Relaxed structures: Im-3m Ra(100) on P63/mmc Ru(10-11)

3 cells of Ra(100) on 6 of Ru(10-11), with [001] along [2-1-1-3]; the film is strained by +1.4% and −4.1% in the plane and +3.2% along its normal. The learned potential PET-MAD placed the film on the substrate, for up to three pairs of terminations. DFT then relaxed up to 6 Å on each side of the interface, with the rest of the substrate held and the rest of the film rigid, and the same atoms of each slab alone.

The interface (Ra15Ru72), relaxed in r2SCAN+rVV10:
87
Lattice="1.3496 4.8653 0 -14.8454 4.8653 0 0 0 38.4" pbc="T T F"
Ru -13.497 4.692 7.382
Ru -10.798 4.692 7.382
Ru -8.099 4.692 7.382
Ru -5.4 4.692 7.382
Ru -2.7 4.692 7.382
Ru -0.001 4.692 7.382
Ru -6.748 2.472 7.667
Ru -4.049 2.472 7.667
Ru -1.35 2.472 7.667
Ru -13.496 7.337 7.667
Ru -10.797 7.337 7.667
Ru -8.098 7.337 7.667
Ru -2.701 0.918 9.338
Ru -0.002 0.918 9.338
Ru -12.148 5.783 9.338
Ru -9.449 5.783 9.338
Ru -6.75 5.783 9.338
Ru -4.051 5.783 9.338
Ru -10.797 3.544 9.643
Ru -8.098 3.544 9.643
Ru -5.399 3.544 9.643
Ru -2.7 3.544 9.643
Ru 0 3.544 9.643
Ru -12.147 8.409 9.643
Ru -4.049 2.057 11.392
Ru -1.35 2.057 11.392
Ru -13.496 6.922 11.392
Ru -10.797 6.922 11.392
Ru -8.098 6.922 11.392
Ru -5.399 6.922 11.392
Ru -12.147 4.677 11.729
Ru -9.448 4.677 11.729
Ru -6.748 4.677 11.729
Ru -4.049 4.677 11.729
Ru -1.35 4.677 11.729
Ru -13.496 9.542 11.729
Ru -8.094 3.186 13.421
Ru -5.394 3.182 13.422
Ru -2.696 3.187 13.421
Ru 0.006 3.183 13.422
Ru -9.444 8.044 13.426
Ru -12.14 8.055 13.42
Ru -1.353 0.931 13.761
Ru -13.488 5.802 13.764
Ru -10.794 5.795 13.766
Ru -8.091 5.796 13.771
Ru -5.395 5.795 13.765
Ru -2.699 5.801 13.766
Ru -12.133 4.329 15.498
Ru -9.453 4.325 15.497
Ru -6.732 4.313 15.507
Ru -4.05 4.317 15.511
Ru -1.341 4.318 15.485
Ru -13.5 9.209 15.483
Ru -5.411 2.078 15.82
Ru -2.681 2.084 15.816
Ru 0 2.084 15.84
Ru -9.456 6.949 15.841
Ru -12.137 6.959 15.822
Ru -6.739 6.962 15.822
Ru -8.07 5.402 17.445
Ru -2.672 5.423 17.443
Ru -1.355 0.553 17.505
Ru -13.471 5.42 17.457
Ru -10.805 5.408 17.501
Ru -5.407 5.417 17.492
Ru -13.48 8.119 17.74
Ru -4.057 3.135 17.788
Ru -9.44 3.205 17.779
Ru -6.756 3.194 17.827
Ru -1.357 3.211 17.805
Ru -10.805 8.076 17.823
Ra -8.897 5.946 20.189
Ra -14.073 6.71 20.22
Ra -3.667 4.851 20.279
Ra -7.028 2.784 22.609
Ra -12.026 4.081 22.709
Ra -2.093 0.963 22.995
Ra -3.901 4.225 25.324
Ra -8.849 5.847 25.324
Ra -13.798 7.469 25.324
Ra -2.103 0.994 28.034
Ra -7.051 2.616 28.034
Ra -12 4.238 28.034
Ra -3.894 4.248 31.002
Ra -8.842 5.87 31.002
Ra -13.791 7.492 31.002

The strained slab of Im-3m Ra(100) alone (Ra15), relaxed in r2SCAN+rVV10:
15
Lattice="1.3496 4.8653 0 -14.8454 4.8653 0 0 0 25.6" pbc="T T F"
Ra -3.896 4.174 7.311
Ra -8.789 5.78 7.311
Ra -13.642 7.369 7.334
Ra -2.022 0.904 10.16
Ra -7.011 2.54 10.191
Ra -11.892 4.14 10.201
Ra -3.826 4.147 12.809
Ra -8.774 5.769 12.809
Ra -13.723 7.391 12.809
Ra -2.028 0.916 15.519
Ra -6.976 2.538 15.519
Ra -11.925 4.16 15.519
Ra -3.819 4.17 18.487
Ra -8.767 5.792 18.487
Ra -13.716 7.414 18.487
